Relaxed structures from a DFT study of the reaction In-O + H2O → In-OH + H-O of one molecule with one In-O bond in amorphous In2O3

They can include metastable forms, forms that only their symmetry keeps from distorting, and reference structures, such as a clean host or a free molecule. Many lattices were held, and may come from another functional. Learned potentials proposed many of the starting structures, and made any amorphous part.

A cell of the film (42 In and 63 O atoms), relaxed in r2SCAN+rVV10:
105
Lattice="11.1558 -0.2414 0.0175 -0.2444 11.0347 -0.1918 0.016 -0.192 11.0832" pbc="T T T"
O 10.379 3.594 0.176
O 7.669 5.639 0.162
O 2.321 7.48 0.327
O 2.474 10.463 0.335
In 4.376 0.895 0.355
O 0.263 1.115 0.411
O 5.037 8.039 0.636
In 6.463 9.696 0.556
In 9.557 10.64 0.848
O 2.73 2.164 0.995
In 6.568 3.965 1.04
O 2.037 4.718 1.017
In 8.75 7.301 1.015
In 0.74 6.396 1.376
O 5.399 2.261 1.707
O 8.125 9.277 1.797
O 4.897 10.519 1.772
In 9.752 3.064 2.039
In 1.613 0.705 2.09
O 5.107 5.071 2.124
In 3.51 8.716 2.145
In 3.61 3.584 2.259
O 10.476 7.416 2.272
O 8.979 1.168 2.35
O 10.807 10.388 2.609
O 7.907 3.871 2.687
O 10.8 4.729 2.877
O 7.902 6.825 2.961
O 1.912 7.453 2.977
O 0.439 2.393 3.151
O 2.324 10.285 3.161
In 5.458 0.877 3.47
In 0.471 8.95 3.511
In 5.984 6.283 3.595
O 4.481 7.745 3.777
O 3.568 1.82 3.904
In 7.952 8.868 3.908
O 2.865 4.485 3.978
In 9.84 6.187 4.026
In 10.107 0.87 4.125
In 0.857 4.029 4.41
O 6.241 10.339 4.352
In 7.365 3.559 4.648
In 2.701 6.574 4.717
O 9.813 8.122 4.79
O 8.787 10.465 4.991
O 6.039 2.018 5.146
O 5.706 4.855 5.125
In 2.51 0.362 5.226
O 0.63 6.059 5.226
O 6.853 7.594 5.312
O 1.124 9.328 5.439
O 8.829 2.221 5.489
In 4.136 3.349 5.492
O 8.734 5.079 5.478
O 0.418 0.771 5.573
In 5.174 8.947 5.55
In 7.516 0.493 6.229
O 3.769 10.494 6.219
O 3.676 7.684 6.345
O 0.368 3.592 6.433
O 2.934 5.164 6.445
In 10.209 9.56 6.376
O 2.761 2.062 6.599
In 7.95 6.457 6.848
In 9.49 3.657 6.978
In 2.173 9.007 7.147
O 6.231 9.771 7.261
In 1.086 5.479 7.404
In 4.594 6.03 7.364
In 0.509 1.629 7.461
O 4.823 3.861 7.566
O 9.185 7.989 7.701
O 9.038 -0.238 7.83
O 0.449 10.477 7.791
O 6.82 1.399 8.027
O 7.858 4.43 8.137
O 6.381 6.81 8.089
O 10.291 5.351 8.238
O 1.272 7.443 8.212
In 5.005 0 8.317
In 3.189 2.869 8.472
O 10.072 2.363 8.569
In 7.742 9.249 8.667
O 2.919 9.959 8.799
In 6.247 3.244 8.925
In 10.628 7.406 9.219
O 1.637 1.667 9.264
O 1.991 4.402 9.26
O 4.099 6.827 9.283
In 8.559 1.21 9.359
O 4.587 1.723 9.539
In 1.01 10.665 9.831
In 9.204 4.495 9.952
O 5.205 10.192 10.085
In 6.111 6.496 10.207
In 3.555 8.64 10.26
O 5.177 4.52 10.417
O 7.564 8.023 10.375
O 7.67 2.822 10.471
O 10.594 9.109 10.453
In 3.216 5.492 10.633
O 8.246 -0.358 10.658
In 1.11 2.904 10.887
O 10.321 6.179 10.893

A cell of the film with the gas or its products, at a minimum along the reaction's path (2 H, 42 In and 64 O atoms), relaxed in r2SCAN+rVV10:
108
Lattice="11.0326 0.1189 -0.1211 0.1202 11.4034 -0.1366 -0.1226 -0.1391 10.7845" pbc="T T T"
H 9.051 4.351 -0.141
O 8.191 4.918 -0.106
In 10.482 7.053 -0.069
In 6.082 0.392 -0.041
O 10.565 0.125 0.076
O 9.923 3.257 0.184
O 3.818 2.938 0.529
In 5.011 6.384 0.475
In 0.649 9.68 0.535
In 2.267 4.4 0.647
H 8.478 5.587 0.581
O 1.434 7.631 0.553
O 4.188 11.38 0.646
In 8.148 2.589 1
O 9.77 8.931 1.033
O 5.979 4.623 1.108
O 6.894 7.302 1.125
O 7.118 10.255 1.093
O 4.256 8.289 1.231
In 0.145 1.747 1.262
O 9.564 6.231 1.575
O 6.459 1.623 1.661
O 3.401 5.728 2.035
In 5.093 3.078 2.211
O 1.013 3.709 2.212
O 9.411 1.265 2.306
In 2.358 7.619 2.407
In 6.012 8.784 2.442
O 1.799 9.733 2.355
In 8.594 10.793 2.473
In 3.394 11.319 2.574
O 8.497 3.819 2.708
In 7.211 5.526 2.694
O 1.351 1.03 2.82
In 10.489 5.009 2.958
In 9.629 7.948 3.012
O 4.04 1.805 3.458
O 0.502 6.9 3.538
O 7.81 8.964 3.498
O 5.066 10.282 3.559
O 5.855 6.987 3.682
In 2.012 2.797 3.887
O 5.761 4.287 3.872
O 10.135 9.929 3.867
In 4.162 5.733 4.145
O 8.68 6.304 4.09
In 0.89 10.794 4.115
In 9.066 2.299 4.185
O 7.736 0.483 4.35
O 3.15 7.615 4.369
O 10.606 3.779 4.599
O 2.814 11.1 4.641
In 5.665 0.657 4.694
O 2.336 4.782 4.652
O 10.497 0.907 5.225
In 7.224 7.507 5.236
In 3.842 9.421 5.351
In 1.279 7.092 5.541
In 9.139 10.821 5.686
O 2.293 2.223 5.836
O 8.18 3.174 5.893
In 6.241 4.089 5.977
O 5.451 2.17 6.067
O 1.775 9.075 6.104
In 9.64 4.875 6.247
O 4.556 5.293 6.288
O 8.145 9.016 6.336
O 10.454 6.835 6.398
O 5.444 8.326 6.411
O 5.022 10.959 6.353
O 7.46 5.857 6.568
In 2.504 4.257 6.706
In 0.579 1.631 6.905
In 3.85 1.311 7.127
O 7.752 0.305 7.315
O 0.489 3.766 7.309
O 2.304 6.288 7.255
O 10.48 10.329 7.348
In 6.55 10.012 7.531
In 4.49 6.91 7.633
In 9.629 8.303 7.727
In 7.919 2.342 7.912
O 2.041 0.425 7.956
In 1.481 9.779 8.026
O 10.048 1.726 8.206
O 3.218 3.061 8.214
O 9.048 4.272 8.23
O 6.336 3.756 8.331
In 7.464 5.565 8.716
O 3.226 8.274 8.713
O 8.312 9.651 8.958
In 9.295 -0.001 9.133
O 0.288 8.193 9.128
O 4.719 1.186 9.241
In 10.815 3.539 9.15
In 1.856 6.702 9.269
O 5.795 6.72 9.276
O 8.783 7.105 9.344
O 5.753 9.776 9.496
In 4.71 3.438 9.561
O 7.683 1.331 9.936
In 2.744 0.997 10.046
O 3.44 5.343 9.978
O 2.027 10.351 10.028
O 0.596 5.194 10.157
O 1.258 2.348 10.449
In 3.882 9.373 10.351
In 7.531 8.536 10.493

A cell of the film with the gas or its products, at a minimum along the reaction's path (2 H, 42 In and 64 O atoms), relaxed in r2SCAN+rVV10:
108
Lattice="11.0326 0.1189 -0.1211 0.1202 11.4034 -0.1366 -0.1226 -0.1391 10.7845" pbc="T T T"
In 6.12 0.419 -0.065
O 7.908 4.657 -0.14
O 10.692 11.495 -0.06
In 10.479 6.989 -0.031
O 10.095 3.309 0.338
H 8.582 5.148 0.403
In 4.955 6.484 0.442
O 3.924 2.998 0.515
H 6.909 4.732 0.456
In 0.66 9.644 0.502
In 2.313 4.397 0.627
O 1.432 7.612 0.55
O 4.217 11.414 0.628
In 8.29 2.606 0.913
O 9.781 8.868 1.025
O 6.868 7.342 1.109
O 7.153 10.288 1.086
O 5.967 4.771 1.162
O 4.244 8.358 1.231
In 0.23 1.695 1.259
O 9.478 6.132 1.545
O 6.55 1.703 1.567
O 3.431 5.77 2.007
In 5.174 3.073 2.211
O 1.127 3.721 2.228
O 9.468 1.255 2.318
O 1.8 9.744 2.342
In 2.359 7.636 2.401
In 6.035 8.812 2.435
In 8.626 10.807 2.473
In 3.418 11.307 2.559
O 8.46 3.813 2.712
In 7.285 5.601 2.728
O 1.403 1.029 2.833
In 10.506 4.936 2.873
In 9.653 7.941 3.02
O 4.09 1.796 3.432
O 0.509 6.879 3.494
O 7.838 8.976 3.484
O 5.084 10.287 3.554
O 5.877 7.013 3.687
O 5.775 4.311 3.849
In 2.089 2.806 3.874
O 10.166 9.928 3.865
In 4.18 5.749 4.13
O 8.713 6.341 4.127
In 0.913 10.811 4.123
In 9.073 2.304 4.171
O 7.751 0.485 4.341
O 3.161 7.622 4.356
O 10.607 3.796 4.581
O 2.846 11.107 4.639
In 5.691 0.643 4.699
O 2.351 4.809 4.652
O 10.511 0.914 5.235
In 7.23 7.519 5.251
In 3.853 9.417 5.348
In 1.288 7.078 5.509
In 9.16 10.814 5.676
O 2.282 2.233 5.821
O 8.187 3.167 5.888
O 5.44 2.173 6.039
In 6.249 4.086 5.959
O 1.782 9.066 6.083
In 9.656 4.874 6.237
O 4.563 5.288 6.277
O 8.163 9.014 6.339
O 5.042 10.951 6.346
O 10.479 6.832 6.401
O 5.452 8.325 6.414
O 7.467 5.854 6.562
In 2.482 4.268 6.7
In 0.575 1.66 6.92
In 3.837 1.296 7.077
O 2.312 6.3 7.242
O 7.769 0.295 7.298
O 0.48 3.776 7.344
O 10.493 10.318 7.336
In 6.569 10.008 7.529
In 4.492 6.901 7.624
In 9.641 8.278 7.734
O 2.046 0.414 7.925
In 7.936 2.336 7.903
In 1.491 9.772 8.005
O 10.064 1.731 8.238
O 3.183 3.034 8.179
O 9.049 4.272 8.22
O 6.328 3.742 8.283
In 7.469 5.544 8.708
O 3.24 8.273 8.713
O 8.343 9.618 8.953
In 9.443 11.378 8.977
O 0.297 8.209 9.131
O 4.738 1.186 9.201
In 10.762 3.553 9.22
In 1.846 6.709 9.251
O 5.794 6.701 9.261
O 8.798 7.053 9.37
In 4.685 3.433 9.473
O 5.786 9.795 9.492
O 7.742 1.309 9.893
O 3.451 5.351 9.94
In 2.772 0.989 10.002
O 2.041 10.358 10.012
O 0.625 5.195 10.155
In 3.908 9.411 10.322
O 1.328 2.349 10.442
In 7.593 8.541 10.522

A cell of the film with the gas or its products, at a minimum along the reaction's path (2 H, 42 In and 64 O atoms), relaxed in r2SCAN+rVV10:
108
Lattice="11.0326 0.1189 -0.1211 0.1202 11.4034 -0.1366 -0.1226 -0.1391 10.7845" pbc="T T T"
O 8.297 5.161 -0.104
O 10.568 11.402 -0.085
In 10.208 6.685 0.103
O 9.926 3.264 0.317
H 7.72 5.782 0.397
In 0.523 9.486 0.39
In 4.986 6.325 0.461
O 3.704 2.824 0.612
In 7.824 3.107 0.57
In 2.244 4.345 0.597
O 5.906 4.328 0.573
O 1.267 7.44 0.634
O 4.282 11.346 0.647
H 10.05 4.042 0.895
O 9.669 8.681 1.009
O 7.105 10.186 1.091
In 0.11 1.587 1.204
O 6.927 7.106 1.168
O 4.297 8.279 1.24
O 6.62 1.618 1.512
O 3.43 5.745 2.008
O 9.799 5.995 1.99
In 5.197 2.988 2.135
O 1.11 3.631 2.202
O 1.713 9.737 2.192
In 2.379 7.705 2.382
O 9.746 1.038 2.532
In 6.03 8.719 2.457
In 8.534 10.824 2.478
In 3.444 11.179 2.53
O 1.542 1.043 2.619
O 8.163 3.66 2.581
In 7.453 5.557 2.877
In 9.656 7.928 3.11
O 4.195 1.68 3.423
In 0.225 5.071 3.405
O 7.813 8.959 3.488
O 5.094 10.228 3.6
O 5.683 4.31 3.735
O 5.913 6.956 3.711
O 0.617 7.126 3.717
In 2.287 2.659 3.779
In 0.729 11.006 3.808
O 10.125 9.907 3.889
In 9.025 2.375 4.054
In 4.138 5.772 4.079
O 7.721 0.516 4.322
O 8.698 6.4 4.352
O 3.183 7.658 4.357
O 2.245 4.741 4.518
O 2.666 11.011 4.507
O 10.442 3.883 4.589
In 5.684 0.647 4.728
O 10.488 0.971 5.202
In 7.158 7.58 5.317
In 3.839 9.475 5.349
In 1.312 7.276 5.713
In 9.168 10.853 5.653
O 2.349 2.234 5.782
O 8.09 3.235 5.778
In 6.154 4.127 5.94
O 5.438 2.193 6.063
In 9.51 4.999 6.162
O 4.459 5.328 6.2
O 2.005 9.084 6.336
O 8.147 9.067 6.357
O 4.994 10.998 6.357
O 10.487 6.897 6.493
O 5.413 8.351 6.469
O 7.339 5.886 6.593
In 2.458 4.274 6.655
In 0.594 1.654 6.849
In 3.866 1.363 7.182
O 0.484 3.762 7.247
O 7.734 0.319 7.255
O 2.277 6.27 7.322
O 10.489 10.371 7.322
In 6.544 10.029 7.524
In 4.433 6.909 7.662
In 7.873 2.376 7.757
In 9.641 8.371 7.776
O 2.037 0.511 7.986
O 9.024 4.293 8.15
In 1.478 9.894 8.108
O 10.021 1.762 8.151
O 3.234 3.136 8.194
O 6.303 3.773 8.255
In 7.441 5.559 8.708
O 3.216 8.191 8.852
O 8.299 9.703 8.982
In 9.258 0.057 9.069
In 10.76 3.547 9.066
O 0.327 8.323 9.156
O 4.708 1.216 9.263
In 1.75 6.709 9.349
O 5.758 6.702 9.3
O 8.787 7.139 9.312
O 5.763 9.794 9.475
In 4.702 3.443 9.586
O 7.687 1.473 9.801
O 3.353 5.329 10.004
In 2.745 1.009 10.128
O 2.033 10.389 10.1
O 0.498 5.123 10.152
O 1.148 2.303 10.392
In 3.908 9.385 10.357
In 7.594 8.516 10.52
In 6.027 0.244 10.689

A cell of the film after the reaction (2 H, 42 In and 64 O atoms), relaxed in r2SCAN+rVV10:
108
Lattice="11.0326 0.1189 -0.1211 0.1202 11.4034 -0.1366 -0.1226 -0.1391 10.7845" pbc="T T T"
O 10.486 0.111 0.126
In 10.414 6.797 0.123
O 9.989 3.445 0.372
In 0.565 9.601 0.37
H 6.551 4.563 0.522
In 4.951 6.477 0.491
O 1.351 7.589 0.544
O 4.021 2.973 0.554
In 2.407 4.379 0.638
O 4.244 11.37 0.553
In 8.146 2.602 0.832
H 9.948 4.338 0.928
O 9.764 8.658 1.012
O 7.162 10.184 1.032
O 6.997 7.285 1.113
O 4.302 8.383 1.22
In 0.223 1.729 1.32
O 6.607 1.425 1.551
O 5.82 4.969 1.593
O 9.756 5.572 1.676
O 3.227 5.901 1.995
O 1.729 9.809 2.216
O 9.451 1.42 2.291
In 5.42 2.997 2.258
O 1.336 3.66 2.329
In 2.335 7.787 2.368
In 8.456 11.003 2.42
In 7.596 5.677 2.549
In 6.085 8.708 2.457
In 3.472 11.11 2.482
O 1.564 1.061 2.738
O 7.655 3.571 2.82
In 9.647 8.157 3.115
O 4.352 1.433 3.267
In 0.21 5.089 3.393
O 0.518 7.197 3.535
O 7.802 9.118 3.533
O 5.067 10.113 3.594
O 5.959 6.838 3.696
O 10.126 10.14 3.734
In 2.66 2.692 3.752
O 4.55 3.871 3.97
In 4.063 5.852 4.033
In 0.882 11.006 3.976
In 8.941 2.426 4.139
O 8.755 6.512 4.085
O 7.734 0.55 4.348
O 3.188 7.733 4.298
O 10.295 3.967 4.555
O 2.804 11.081 4.589
In 5.677 0.513 4.695
O 1.962 5.185 4.762
O 10.479 1.021 5.17
In 7.207 7.488 5.275
In 3.85 9.426 5.382
In 1.338 7.126 5.622
In 9.169 10.845 5.624
O 2.339 2.352 5.738
O 8.059 3.206 5.885
In 6.079 4.053 5.906
O 5.447 2.084 5.991
O 4.496 5.375 6.194
O 1.885 9.045 6.189
In 9.525 4.927 6.284
O 8.204 9.004 6.308
O 10.488 6.834 6.442
O 5.471 8.299 6.443
O 5.014 10.93 6.377
O 7.473 5.842 6.586
In 2.454 4.315 6.69
In 0.584 1.704 6.823
In 3.856 1.343 7.095
O 7.777 0.267 7.273
O 0.445 3.788 7.283
O 10.502 10.35 7.268
O 2.328 6.291 7.371
In 6.595 9.963 7.483
In 4.489 6.891 7.671
In 9.655 8.26 7.75
In 7.883 2.317 7.846
O 2.035 0.51 7.897
O 6.251 3.73 8.021
In 1.487 9.855 8.01
O 10.092 1.744 8.212
O 3.231 3.102 8.194
O 9.008 4.214 8.317
In 7.403 5.432 8.786
O 3.248 8.258 8.757
O 8.407 9.574 8.944
In 9.465 11.378 8.924
O 0.317 8.307 9.118
O 4.749 1.184 9.177
In 10.819 3.545 9.151
In 1.823 6.739 9.335
O 5.821 6.71 9.306
O 8.821 6.924 9.422
O 5.819 9.744 9.431
In 4.821 3.412 9.494
O 7.768 1.269 9.829
In 2.791 1.04 10.031
O 3.489 5.352 9.976
O 2.023 10.415 9.996
O 0.64 5.139 10.181
In 3.919 9.418 10.282
O 1.276 2.357 10.496
O 6.896 3.974 10.481
In 7.622 8.473 10.476
In 6.016 0.195 10.629

A cell of the film after the gas was taken out (42 In and 63 O atoms), relaxed in r2SCAN+rVV10:
105
Lattice="11.0326 0.1189 -0.1211 0.1202 11.4034 -0.1366 -0.1226 -0.1391 10.7845" pbc="T T T"
In 6.087 0.404 -0.04
In 10.429 6.906 -0.001
O 10.665 11.499 -0.046
O 9.896 3.361 0.293
O 3.852 2.967 0.548
In 5.044 6.344 0.452
In 0.622 9.618 0.483
In 2.274 4.388 0.646
O 1.396 7.559 0.579
O 4.188 11.387 0.634
O 6.279 4.52 0.84
In 8.118 2.701 0.98
O 9.756 8.839 0.992
O 6.865 7.3 1.106
O 7.114 10.255 1.093
O 4.25 8.272 1.208
In 0.089 1.748 1.269
O 9.456 6.166 1.627
O 6.497 1.61 1.677
O 3.516 5.689 2.012
In 5.168 3.116 2.17
O 1.046 3.742 2.233
O 9.392 1.274 2.331
O 1.782 9.739 2.314
In 2.384 7.625 2.387
In 5.989 8.787 2.437
In 8.532 10.846 2.51
In 7.362 5.61 2.56
In 3.38 11.336 2.553
O 1.346 1.06 2.806
O 8.485 3.815 2.773
In 10.489 4.989 2.969
In 9.645 7.966 3.021
O 4.058 1.834 3.422
O 0.516 6.902 3.523
O 7.802 8.984 3.474
O 5.051 10.298 3.543
O 5.892 6.987 3.648
O 5.811 4.33 3.774
In 2.059 2.814 3.877
O 10.121 9.948 3.856
In 4.198 5.743 4.129
O 8.706 6.35 4.121
In 0.861 10.842 4.056
In 9.069 2.308 4.21
O 3.169 7.62 4.34
O 7.717 0.501 4.397
O 10.607 3.795 4.638
O 2.786 11.103 4.617
In 5.638 0.677 4.677
O 2.351 4.809 4.66
O 10.487 0.912 5.247
In 7.229 7.509 5.218
In 3.83 9.437 5.337
In 1.292 7.074 5.526
In 9.14 10.814 5.704
O 2.268 2.236 5.839
O 8.195 3.175 5.941
In 6.262 4.095 5.911
O 5.437 2.196 6.049
O 1.811 9.039 6.126
In 9.647 4.871 6.299
O 4.58 5.294 6.256
O 8.149 9.001 6.344
O 5.01 10.973 6.342
O 10.481 6.821 6.442
O 5.437 8.33 6.398
O 7.474 5.853 6.555
In 2.47 4.255 6.715
In 0.556 1.65 6.933
In 3.841 1.324 7.127
O 7.744 0.284 7.344
O 2.307 6.278 7.265
O 0.446 3.77 7.376
O 10.48 10.321 7.355
In 6.537 9.995 7.526
In 4.457 6.912 7.602
In 9.631 8.279 7.754
In 7.884 2.33 7.936
O 2.029 0.433 7.957
In 1.48 9.775 8.023
O 10.019 1.735 8.237
O 3.21 3.069 8.213
O 6.322 3.761 8.318
O 8.98 4.291 8.338
In 7.405 5.579 8.672
O 3.221 8.26 8.724
O 8.335 9.605 8.963
In 9.282 -0.014 9.141
O 4.706 1.197 9.244
In 10.726 3.538 9.238
O 5.761 6.699 9.247
O 0.281 8.201 9.159
In 1.838 6.703 9.286
O 8.753 7.02 9.396
O 5.764 9.795 9.491
In 4.713 3.437 9.556
O 7.682 1.344 9.943
In 2.725 0.989 10.044
O 3.437 5.334 9.986
O 2.026 10.338 10.024
O 0.606 5.172 10.154
In 3.898 9.376 10.339
O 1.244 2.339 10.479
In 7.619 8.541 10.554

A cell of the film with the gas or its products, at a minimum along the reaction's path (2 H, 42 In and 64 O atoms), relaxed in r2SCAN+rVV10:
108
Lattice="11.0114 0.0667 -0.1634 0.0667 11.1429 -0.1316 -0.1634 -0.1316 11.095" pbc="T T T"
O 6.399 5.643 0.012
In 6.136 3.605 0.211
In 4.31 9.718 0.189
O 0.174 7.813 0.267
O 3.958 3.851 0.418
O 0.362 10.537 0.603
O 3.164 0.589 0.744
In 7.583 0.746 0.675
In 9.752 3.285 0.769
O 2.87 8.398 0.818
In 7.232 8.361 1.061
In 4.53 5.975 1.225
In 10.113 6.489 1.213
O 0.789 2.237 1.38
In 2.05 3.979 1.443
O 8.113 10.15 1.607
O 6.148 2.032 1.67
O 10.952 4.69 1.93
In 1.211 9.062 1.873
O 9.035 1.679 2.073
O 5.119 10.173 2.094
O 2.674 5.835 2.238
O 5.713 7.462 2.208
O 8.505 7.224 2.393
In 4.39 1.02 2.453
O 8.295 4.399 2.687
O 5.564 4.676 2.684
O 3.017 2.724 2.926
O 0.175 7.485 3.029
In 9.335 10.948 3.044
In 1.339 1.381 3.219
O 0.4 10.574 3.265
In 7.373 2.625 3.376
In 6.936 6.049 3.429
In 4.705 8.796 3.592
O 2.593 8.573 3.652
In 10.124 4.4 3.831
O 2.899 0.18 4.006
In 4.469 3.704 4.134
In 1.922 6.56 4.077
O 5.404 1.822 4.227
In 9.631 7.833 4.267
O 8.236 1.1 4.523
O 0.333 2.65 4.554
O 8.787 9.675 4.684
O 5.393 7.093 4.834
O 3.008 4.831 5.031
In 1.516 9.846 4.983
O 8.794 3.622 5.227
O 0.334 5.553 5.2
O 8.122 6.632 5.176
O 5.561 9.93 5.166
In 4.149 0.587 5.661
O 5.88 4.415 5.735
In 9.835 1.881 5.816
In 7.293 11.007 5.751
O 0.066 8.426 5.88
O 0.162 0.113 6.118
In 1.558 3.7 6.113
O 2.531 7.268 6.124
In 4.238 5.972 6.342
In 6.593 7.978 6.325
O 2.937 2.127 6.529
In 8.108 4.975 6.629
O 2.784 10.423 6.587
O 5.79 1.132 6.896
In 9.98 9.933 6.963
O 8.784 0.668 7.2
In 0.647 6.751 7.168
O 7.742 9.409 7.232
O 0.133 2.657 7.409
In 5.732 3.128 7.478
O 4.889 7.616 7.626
H 5.512 0.068 7.74
In 1.493 0.904 7.672
O 9.98 5.56 7.69
In 3.142 8.751 7.766
O 1.712 4.849 7.904
O 7.757 3.385 7.961
O 7.246 6.464 7.954
O 5.384 10.262 8.006
O 4.612 4.847 8.092
O 10.047 8.319 8.318
O 1.647 7.748 8.721
H 4.538 10.299 8.655
O 0.309 10.892 8.855
In 8.634 1.768 8.978
In -0.002 4.074 9.08
In 8.95 6.703 9.18
In 5.548 6.45 9.331
In 6.977 9.667 9.275
O 2.243 1.985 9.429
O 3.4 10.21 9.361
O 5.124 2.669 9.459
In 3.153 4.145 9.476
O 8.538 11.008 9.839
O 10.373 2.436 9.971
In 10.204 9.502 10.047
In 4.046 1.074 10.114
O 3.696 6.175 10.309
O 5.71 8.331 10.445
O 8.346 8.277 10.436
O 1.331 4.754 10.616
O 9.479 5.209 10.585
In 1.786 6.902 10.574
O 5.732 -0.093 10.715
In 0.951 0.862 10.785
O 7.801 2.541 10.819

A cell of the film with the gas or its products, at a minimum along the reaction's path (2 H, 42 In and 64 O atoms), relaxed in r2SCAN+rVV10:
108
Lattice="11.0114 0.0667 -0.1634 0.0667 11.1429 -0.1316 -0.1634 -0.1316 11.095" pbc="T T T"
O 6.413 5.693 0.004
In 6.192 3.655 0.243
O 0.153 7.802 0.249
In 4.307 9.672 0.28
O 3.992 3.874 0.412
O 3.248 0.563 0.64
O 0.407 10.52 0.567
In 7.645 0.762 0.731
In 9.827 3.225 0.749
O 2.857 8.335 0.847
In 7.241 8.378 1.052
In 4.52 6.008 1.206
In 10.092 6.466 1.188
O 0.839 2.198 1.347
In 2.079 3.958 1.418
O 6.197 2.075 1.679
O 8.142 10.146 1.662
O 10.951 4.662 1.898
In 1.185 9.028 1.858
O 9.09 1.69 2.12
O 2.674 5.807 2.231
O 5.708 7.493 2.201
O 5.083 10.178 2.176
In 4.413 1.04 2.395
O 8.508 7.232 2.391
O 8.276 4.426 2.709
O 5.548 4.711 2.661
O 3.025 2.698 2.898
O 0.171 7.444 3.012
In 9.341 10.938 3.105
In 1.335 1.365 3.21
O 0.389 10.541 3.25
In 7.385 2.636 3.409
In 6.932 6.064 3.419
In 4.693 8.79 3.639
O 2.585 8.546 3.662
In 10.123 4.376 3.801
O 2.874 0.166 4.001
In 4.476 3.7 4.098
In 1.922 6.533 4.053
O 5.395 1.823 4.176
In 9.641 7.83 4.252
O 8.228 1.085 4.539
O 0.331 2.637 4.538
O 5.412 7.097 4.83
O 8.793 9.656 4.784
O 3.022 4.808 5.017
In 1.527 9.852 4.966
O 8.796 3.609 5.211
O 0.337 5.519 5.176
O 8.133 6.647 5.176
O 5.525 9.935 5.227
In 4.143 0.585 5.64
O 5.91 4.437 5.709
In 9.832 1.88 5.825
In 7.268 11.017 5.777
O 0.091 8.403 5.861
O 0.159 0.109 6.091
In 1.568 3.674 6.095
O 2.536 7.2 6.107
In 4.272 5.956 6.313
In 6.62 7.959 6.33
O 2.917 2.095 6.489
In 8.134 4.981 6.607
O 2.785 10.386 6.6
O 5.828 1.258 6.749
In 9.977 9.932 6.924
In 0.62 6.679 7.107
O 8.792 0.653 7.208
O 7.567 9.475 7.304
O 0.137 2.647 7.404
In 5.793 3.185 7.484
O 4.893 7.671 7.613
In 1.498 0.892 7.652
O 9.968 5.572 7.676
In 3.043 8.629 7.698
H 5.49 0.403 7.75
O 1.718 4.804 7.893
O 7.236 6.452 7.932
O 7.825 3.39 7.952
O 4.618 4.866 8.075
O 9.959 8.373 8.289
O 5.248 10.88 8.35
O 1.54 7.661 8.684
O 0.331 10.885 8.842
H 4.107 10.198 8.88
In 8.669 1.764 8.987
In -0.012 4.085 9.071
In 8.929 6.734 9.171
In 5.538 6.484 9.319
In 6.846 9.774 9.291
O 2.38 1.896 9.387
O 3.301 9.877 9.41
O 5.222 2.734 9.477
In 3.18 4.117 9.47
O 10.432 2.413 9.948
O 8.505 11.028 9.858
In 4.245 1.029 10.023
In 10.162 9.525 10.037
O 3.685 6.181 10.281
O 5.695 8.341 10.44
O 8.329 8.297 10.439
O 9.499 5.215 10.532
O 1.349 4.72 10.601
In 1.765 6.882 10.554
In 1.06 0.82 10.753
O 7.854 2.549 10.838
O 5.814 10.982 10.833

A cell of the film after the reaction (2 H, 42 In and 64 O atoms), relaxed in r2SCAN+rVV10:
108
Lattice="11.0114 0.0667 -0.1634 0.0667 11.1429 -0.1316 -0.1634 -0.1316 11.095" pbc="T T T"
O 6.414 5.611 0.013
In 6.112 3.561 0.176
O 0.174 7.821 0.212
In 4.323 9.695 0.326
O 3.976 3.885 0.445
O 3.254 0.603 0.642
O 0.43 10.539 0.56
In 7.606 0.741 0.703
In 9.749 3.288 0.783
O 2.865 8.353 0.85
In 7.249 8.361 1.051
In 4.548 5.969 1.224
In 10.138 6.497 1.187
O 0.799 2.249 1.394
In 2.059 4.002 1.453
O 8.163 10.132 1.617
O 6.179 2.042 1.674
O 10.965 4.702 1.917
In 1.204 9.06 1.864
O 9.051 1.675 2.094
O 5.723 7.481 2.204
O 5.118 10.211 2.194
O 2.718 5.822 2.28
In 4.38 1.077 2.392
O 8.53 7.229 2.387
O 8.326 4.404 2.664
O 5.593 4.676 2.708
O 3.008 2.739 2.93
O 0.194 7.482 3.007
In 9.321 10.946 3.094
In 1.318 1.398 3.239
O 0.378 10.566 3.258
In 7.368 2.649 3.379
In 6.962 6.057 3.416
O 2.601 8.595 3.649
In 4.718 8.792 3.645
In 10.135 4.427 3.823
O 2.866 0.197 3.992
In 4.465 3.723 4.142
In 1.96 6.581 4.083
O 5.388 1.841 4.2
In 9.667 7.833 4.258
O 8.207 1.1 4.535
O 0.317 2.673 4.562
O 5.443 7.09 4.836
O 8.775 9.653 4.764
In 1.526 9.866 4.975
O 3.022 4.847 5.056
O 8.782 3.636 5.202
O 0.354 5.577 5.192
O 8.166 6.627 5.17
O 5.51 9.935 5.24
In 4.129 0.627 5.629
In 9.808 1.903 5.818
O 5.893 4.426 5.753
In 7.254 11.024 5.776
O 0.095 8.434 5.864
O 0.136 0.133 6.095
In 1.548 3.733 6.115
O 2.61 7.301 6.104
In 6.68 7.93 6.318
In 4.274 5.974 6.36
O 2.906 2.152 6.492
In 8.146 4.971 6.64
O 2.757 10.47 6.586
O 5.781 1.158 6.854
In 9.969 9.94 6.931
O 8.791 0.662 7.207
In 0.726 6.784 7.158
O 7.61 9.461 7.297
O 0.103 2.692 7.412
In 5.758 3.131 7.487
In 1.451 0.948 7.636
O 4.983 7.632 7.634
H 5.36 0.05 7.736
O 10.017 5.611 7.675
In 3.327 8.847 7.733
O 1.73 4.855 7.917
O 7.793 3.371 7.955
O 7.28 6.444 7.951
O 4.633 4.843 8.114
O 5.048 10.512 8.25
O 10.05 8.383 8.313
O 1.745 7.796 8.656
O 0.372 10.895 8.885
In 8.663 1.767 8.99
In -0.01 4.118 9.093
In 8.98 6.748 9.166
In 5.569 6.435 9.347
In 6.813 9.717 9.265
O 2.32 1.921 9.38
O 5.114 2.606 9.45
In 3.177 4.093 9.492
O 3.01 9.964 9.554
H 2.041 9.867 9.656
In 4.129 0.826 9.828
O 8.476 11.014 9.831
O 10.4 2.452 9.981
In 10.126 9.558 10.066
O 3.709 6.164 10.307
O 8.306 8.296 10.41
In 1.811 6.925 10.509
O 5.66 8.321 10.464
O 1.354 4.756 10.616
O 9.501 5.225 10.551
O 5.789 10.978 10.722
In 1.014 0.92 10.801
O 7.815 2.532 10.821
